Relaxed structures: Pnma LaCrO3(100) on Cmce BaSiN2(010)

1 cell of LaCrO3(100) on 1 of BaSiN2(010), with [001] along [100]; the film is strained by +1.6% and −2.1% in the plane and +0.4% along its normal. The learned potential PET-MAD placed the film on the substrate, for up to three pairs of terminations. DFT then relaxed up to 6 Å on each side of the interface, with the rest of the substrate held and the rest of the film rigid, and the same atoms of each slab alone.

The interface (16 Ba, 14 Cr, 14 La, 32 N, 42 O and 16 Si atoms), relaxed in r2SCAN+rVV10:
134
Lattice="5.5994 0 0 0 7.5741 0 0 0 56" pbc="T T F"
Ba 2.805 0.371 6.96
Ba 0.004 3.434 6.954
N 0 0.67 7.668
N 2.801 3.132 7.67
N 1.401 5.685 7.756
N 4.201 5.688 7.752
Si 2.802 4.818 8.234
Si 0.002 6.558 8.234
Si 0.003 1.087 9.394
Si 2.803 2.716 9.396
N 1.403 1.901 9.958
N 4.201 1.9 9.959
N 2.803 4.391 9.967
N 0.002 6.987 9.965
Ba 0.001 4.317 10.69
Ba 2.803 7.06 10.687
Ba 0 0.492 12.636
Ba 2.8 3.295 12.636
N 2.8 0.611 13.352
N 0 3.176 13.352
N 1.4 5.681 13.402
N 4.2 5.681 13.402
Si 0 4.85 13.946
Si 2.8 6.511 13.946
Si 2.8 1.063 15.067
Si 0 2.724 15.067
N 1.4 1.893 15.612
N 4.2 1.893 15.612
N 0 4.398 15.662
N 2.8 6.963 15.662
Ba 2.8 4.279 16.377
Ba 0 7.082 16.377
Ba 2.8 0.492 18.322
Ba 0 3.295 18.322
N 0 0.611 19.037
N 2.8 3.176 19.037
N 1.4 5.681 19.087
N 4.2 5.681 19.087
Si 2.8 4.85 19.632
Si 0 6.511 19.632
Si 0 1.063 20.753
Si 2.8 2.724 20.753
N 1.4 1.893 21.298
N 4.2 1.893 21.298
N 2.8 4.398 21.347
N 0 6.963 21.347
Ba 0 4.279 22.063
Ba 2.8 7.082 22.063
Ba 0.002 0.517 24.021
Ba 2.807 3.256 24.018
N 2.801 0.573 24.71
N 0.015 3.198 24.709
N 1.406 5.675 24.713
N 4.206 5.671 24.724
Si 0.011 4.87 25.297
Si 2.805 6.475 25.298
Si 2.807 1.009 26.451
Si 0.015 2.761 26.451
N 1.411 1.885 26.889
N 4.214 1.879 26.859
N 0.014 4.431 27.007
N 2.804 6.914 27.011
Ba 2.826 4.157 27.732
Ba 0.006 7.184 27.739
O 2.4 3.764 30.306
O 0.461 7.507 30.36
O 3.992 5.75 31.238
La 1.372 1.977 31.344
Cr 4.089 3.831 31.323
Cr 4.432 0.012 31.402
O 4.498 1.93 31.375
La 1.516 5.726 31.455
O 2.679 0.227 32.491
O 0.135 4.034 32.573
O 2.967 3.626 32.893
O 5.42 7.347 32.978
La 4.223 1.893 34.021
Cr 1.437 0.001 34.085
O 1.074 1.898 34.054
Cr 1.447 3.797 34.084
O 1.799 5.692 34.081
La 4.227 5.621 34.154
O 2.969 0.256 35.3
O 2.825 3.486 35.453
O 0.03 4.018 35.462
O 0.185 7.311 35.608
La 1.425 1.865 36.714
Cr 4.212 3.759 36.817
O 3.817 5.652 36.77
Cr 4.214 7.546 36.817
O 4.61 1.866 36.864
La 1.402 5.652 36.92
O 2.692 0.239 38.067
O 2.689 3.491 38.067
O 5.489 4.027 38.313
O 5.492 7.278 38.311
La 4.202 1.865 39.459
O 1.81 5.652 39.515
O 1.017 1.865 39.608
Cr 1.414 3.759 39.561
Cr 1.413 7.546 39.562
La 4.225 5.653 39.665
O 2.936 0.24 40.811
O 2.937 3.491 40.812
O 0.139 4.025 41.058
O 0.135 7.279 41.056
La 1.425 1.865 42.203
Cr 4.212 3.759 42.306
O 3.817 5.652 42.259
Cr 4.214 7.546 42.306
O 4.61 1.866 42.354
La 1.402 5.652 42.41
O 2.692 0.239 43.556
O 2.689 3.491 43.556
O 5.545 4.033 43.707
O 5.484 7.253 43.838
La 4.185 1.937 45.024
Cr 1.429 7.541 45.034
O 1.014 1.81 45.107
Cr 1.391 3.722 45.054
La 4.226 5.636 45.139
O 1.747 5.65 45.067
O 3.024 0.136 46.188
O 5.491 3.943 46.262
O 2.723 3.513 46.451
O 0.126 7.306 46.819
La 1.46 1.793 47.767
La 1.586 5.574 47.799
Cr 4.049 7.544 47.813
O 4.436 1.878 47.916
Cr 4.648 3.742 47.931
O 3.996 5.501 47.958
O 2.462 0.003 48.821
O 0.677 3.762 48.882

The strained slab of Pnma LaCrO3(100) alone (14 Cr, 14 La and 42 O atoms), relaxed in r2SCAN+rVV10:
70
Lattice="5.5994 0 0 0 7.5741 0 0 0 32" pbc="T T F"
O 2.401 3.746 6.797
O 0.503 7.527 6.835
O 4.039 5.718 7.72
Cr 4.472 0.005 7.817
La 1.389 1.949 7.812
O 4.481 1.933 7.755
Cr 4.032 3.81 7.785
La 1.516 5.731 7.835
O 2.705 0.214 8.935
O 0.159 4.002 9.008
O 3.037 3.607 9.345
O 5.433 7.372 9.422
O 1.115 1.889 10.508
La 4.264 1.866 10.472
Cr 1.474 3.791 10.515
O 1.825 5.678 10.496
Cr 1.472 7.56 10.515
La 4.261 5.612 10.57
O 2.999 0.237 11.736
O 2.863 3.478 11.884
O 0.072 4.011 11.893
O 0.218 7.298 12.04
La 1.462 1.853 13.145
Cr 4.249 3.747 13.248
O 3.853 5.64 13.2
Cr 4.25 7.534 13.248
O 4.646 1.854 13.295
La 1.438 5.641 13.351
O 2.729 0.228 14.497
O 2.726 3.479 14.498
O 5.525 4.015 14.744
O 5.529 7.266 14.741
La 4.239 1.853 15.889
O 1.847 5.641 15.945
O 1.054 1.853 16.038
Cr 1.451 3.747 15.992
Cr 1.45 7.534 15.993
La 4.262 5.641 16.096
O 2.973 0.228 17.242
O 2.973 3.479 17.242
O 0.175 4.013 17.488
O 0.172 7.267 17.486
La 1.462 1.853 18.634
Cr 4.249 3.747 18.737
O 3.853 5.64 18.69
Cr 4.25 7.534 18.737
O 4.646 1.854 18.784
La 1.438 5.641 18.84
O 2.729 0.228 19.987
O 2.726 3.479 19.987
O 5.582 4.021 20.138
O 5.521 7.241 20.269
O 1.05 1.798 21.538
La 4.221 1.925 21.454
Cr 1.427 3.71 21.485
O 1.783 5.638 21.497
Cr 1.466 7.529 21.464
La 4.263 5.625 21.57
O 3.061 0.124 22.619
O 5.527 3.931 22.693
O 2.76 3.501 22.881
O 0.163 7.295 23.25
La 1.496 1.781 24.198
La 1.623 5.562 24.23
Cr 4.085 7.532 24.244
O 4.472 1.866 24.347
Cr 4.684 3.73 24.362
O 4.033 5.489 24.389
O 0.714 3.751 25.312
O 2.498 7.565 25.252

The interface (16 Ba, 14 Cr, 14 La, 32 N, 42 O and 16 Si atoms), relaxed in r2SCAN+rVV10:
134
Lattice="5.5994 0 0 0 7.5741 0 0 0 56" pbc="T T F"
Ba 2.805 0.371 7.13
Ba 0.004 3.434 7.123
N 0 0.67 7.838
N 2.801 3.132 7.839
N 1.401 5.685 7.925
N 4.201 5.688 7.922
Si 2.802 4.818 8.404
Si 0.002 6.558 8.403
Si 0.003 1.087 9.564
Si 2.803 2.716 9.566
N 1.403 1.901 10.127
N 4.201 1.9 10.128
N 2.803 4.391 10.137
N 0.002 6.987 10.134
Ba 0.001 4.317 10.86
Ba 2.803 7.06 10.857
Ba 0 0.492 12.806
Ba 2.8 3.295 12.806
N 2.8 0.611 13.522
N 0 3.176 13.522
N 1.4 5.681 13.571
N 4.2 5.681 13.571
Si 0 4.85 14.116
Si 2.8 6.511 14.116
Si 2.8 1.063 15.237
Si 0 2.724 15.237
N 1.4 1.893 15.782
N 4.2 1.893 15.782
N 0 4.398 15.831
N 2.8 6.963 15.831
Ba 2.8 4.279 16.547
Ba 0 7.082 16.547
Ba 2.8 0.492 18.491
Ba 0 3.295 18.491
N 0 0.611 19.207
N 2.8 3.176 19.207
N 1.4 5.681 19.257
N 4.2 5.681 19.257
Si 2.8 4.85 19.802
Si 0 6.511 19.802
Si 0 1.063 20.922
Si 2.8 2.724 20.922
N 1.4 1.893 21.467
N 4.2 1.893 21.467
N 2.8 4.398 21.517
N 0 6.963 21.517
Ba 0 4.279 22.232
Ba 2.8 7.082 22.232
Ba 5.587 0.53 24.172
Ba 2.81 3.271 24.21
N 2.767 0.596 24.89
N 0.034 3.195 24.887
N 1.394 5.69 24.866
N 4.202 5.692 24.91
Si 0.01 4.869 25.458
Si 2.785 6.49 25.469
Si 2.787 1.024 26.64
Si 0.022 2.773 26.638
N 4.211 1.887 27.013
N 1.409 1.908 27.134
N 0.009 4.449 27.173
N 2.777 6.917 27.175
Ba 5.532 7.129 27.793
Ba 2.919 4.198 28.032
O 4.391 3.428 30.315
O 4.518 7.007 30.295
O 2.282 5.216 30.969
La 5.33 1.473 31.228
Cr 2.76 3.347 31.335
Cr 2.846 7.033 31.298
O 2.936 1.392 31.433
La 5.47 5.184 31.453
O 1.095 3.129 32.501
O 1.123 7.273 32.477
O 3.849 3.613 32.927
O 3.85 6.768 32.869
La 2.579 1.402 33.904
O 5.044 1.409 33.973
Cr 5.423 3.312 34.049
Cr 5.434 7.087 34.027
O 0.205 5.2 34.087
La 2.606 5.196 34.219
O 1.347 3.015 35.289
O 1.333 7.38 35.286
O 4.153 6.851 35.542
O 4.172 3.547 35.576
La 5.433 1.413 36.68
O 2.226 5.2 36.735
O 3.019 1.413 36.83
Cr 2.621 3.307 36.783
Cr 2.623 7.094 36.783
La 5.41 5.2 36.886
O 1.098 3.039 38.033
O 1.101 7.361 38.032
O 3.898 3.575 38.279
O 3.901 6.826 38.276
La 2.611 1.413 39.424
Cr 5.422 3.307 39.527
O 0.219 5.2 39.48
Cr 5.422 7.094 39.528
O 5.026 1.413 39.573
La 2.634 5.2 39.631
O 1.346 3.038 40.777
O 1.345 7.362 40.777
O 4.147 3.573 41.023
O 4.144 6.827 41.021
La 5.433 1.413 42.169
O 2.226 5.2 42.225
O 3.019 1.413 42.319
Cr 2.621 3.307 42.272
Cr 2.623 7.094 42.272
La 5.41 5.2 42.375
O 1.098 3.039 43.522
O 1.101 7.361 43.522
O 3.917 3.598 43.776
O 3.919 6.801 43.774
La 2.627 1.414 44.872
O 5.038 1.413 45.021
Cr 5.416 3.296 45.044
Cr 5.417 7.106 45.044
O 0.188 5.2 45.1
La 2.696 5.2 45.207
O 1.398 3.033 46.177
O 1.399 7.365 46.177
O 4.119 3.492 46.619
O 4.118 6.909 46.621
La 5.408 1.415 47.71
Cr 2.416 3.229 47.78
O 2.47 5.199 47.794
Cr 2.418 7.173 47.779
La 5.538 5.202 47.868
O 3.018 1.415 48.046
O 0.795 3.235 48.786
O 0.798 7.165 48.784

The strained slab of Pnma LaCrO3(100) alone (14 Cr, 14 La and 42 O atoms), relaxed in r2SCAN+rVV10:
70
Lattice="5.5994 0 0 0 7.5741 0 0 0 32" pbc="T T F"
O 4.488 3.402 6.812
O 4.487 7.024 6.812
O 2.351 5.213 7.606
La 5.348 1.426 7.723
Cr 2.863 3.375 7.803
Cr 2.861 7.052 7.804
O 2.922 1.427 7.858
La 5.482 5.213 7.88
O 1.134 3.127 8.966
O 1.135 7.299 8.965
O 3.854 3.599 9.377
O 3.854 6.828 9.377
La 2.588 1.427 10.372
O 5.063 1.426 10.455
Cr 5.448 3.324 10.508
O 0.21 5.213 10.527
Cr 5.448 7.103 10.508
La 2.609 5.213 10.663
O 1.356 3.037 11.756
O 1.356 7.389 11.756
O 4.18 3.566 12.026
O 4.18 6.861 12.025
La 5.453 1.426 13.147
O 2.245 5.213 13.203
O 3.038 1.427 13.298
Cr 2.64 3.32 13.25
Cr 2.642 7.107 13.25
La 5.429 5.213 13.354
O 1.118 3.052 14.501
O 1.12 7.374 14.5
O 3.917 3.588 14.746
O 3.92 6.839 14.744
La 2.63 1.426 15.892
O 0.238 5.213 15.948
O 5.045 1.426 16.041
Cr 5.442 3.32 15.994
Cr 5.441 7.107 15.996
La 2.653 5.213 16.098
O 1.365 3.051 17.245
O 1.364 7.375 17.245
O 4.166 3.586 17.491
O 4.163 6.84 17.489
La 5.453 1.426 18.637
Cr 2.64 3.32 18.74
O 2.245 5.213 18.692
Cr 2.642 7.107 18.74
O 3.038 1.427 18.787
La 5.429 5.213 18.843
O 1.118 3.052 19.99
O 1.12 7.374 19.989
O 3.936 3.611 20.243
O 3.939 6.814 20.242
La 2.646 1.427 21.34
O 5.057 1.426 21.488
Cr 5.435 3.309 21.512
Cr 5.436 7.119 21.512
O 0.207 5.213 21.568
La 2.715 5.213 21.674
O 1.417 3.046 22.645
O 1.418 7.378 22.645
O 4.138 3.505 23.086
O 4.137 6.922 23.088
La 5.427 1.428 24.178
Cr 2.435 3.243 24.248
Cr 2.437 7.186 24.247
O 2.489 5.212 24.261
La 5.557 5.215 24.336
O 3.037 1.427 24.514
O 0.814 3.248 25.253
O 0.818 7.178 25.252
